Orthorhombic Hf3Ta3Si4 from first principles

Hf3Ta3Si4 was built from Ti3Ta3Si4 (Amm2; itself a constructed crystal) by replacing Ti by Hf.

r2SCAN: meta-GGA DFT (VASP), gave the structure
PET-OMat-S: machine-learned potential, relaxed for itself

Computing times, on virtual CPUs of a shared Intel Xeon server
Method | k-points | One run
r2SCAN (VASP) | 9×5×5 | not given
r2SCAN (GPAW) | 9×5×5 | 2.6 min on 8 CPUs
LAK (VASP) | 9×5×5 | not given
MS1 (VASP) | 9×5×5 | not given
HSE06 (VASP) | 10×6×6 | not given
PET-OMat-S | n/a | under 1 s on 1 CPU
One run is the wall time to compute the 10-atom cell from scratch, at fixed geometry with those k-points, plus any analysis of its bands, orbitals and charges, which differs between methods. HSE06 (VASP) takes its exact exchange from every second k-point along each axis.

The density of states is a broadened average over interpolated bands, and can be 20% or more from the value at the Fermi level itself.

Orthorhombic, Amm2 (No. 38), with a = 3.641 Å, b = 9.592 Å, c = 9.539 Å
Si 2b (1/2, 0, 0.798), 2b (1/2, 0, 0.544), 4e (1/2, 0.125, 0.175)
Hf 2a (0, 0, 0.001), 4d (0, 0.325, 0.172)
Ta 2a (0, 0, 0.347), 4e (1/2, 0.249, 0.424)

At 0 K, PET-OMat-S finds no imaginary vibration in a supercell of 80 atoms.

Method | Formation energy (eV/atom) | Volume per atom (Å³) | Bulk modulus (GPa) | Density of states at E_F (states/eV per atom)
r2SCAN | −0.790 | 16.66 | n/a | 0.28
PET-OMat-S | −0.747 | 16.88 | 176 | n/a

It has no band gap in r2SCAN, and the states at the Fermi level are mainly Ta d and Hf d. It has none in HSE06 either.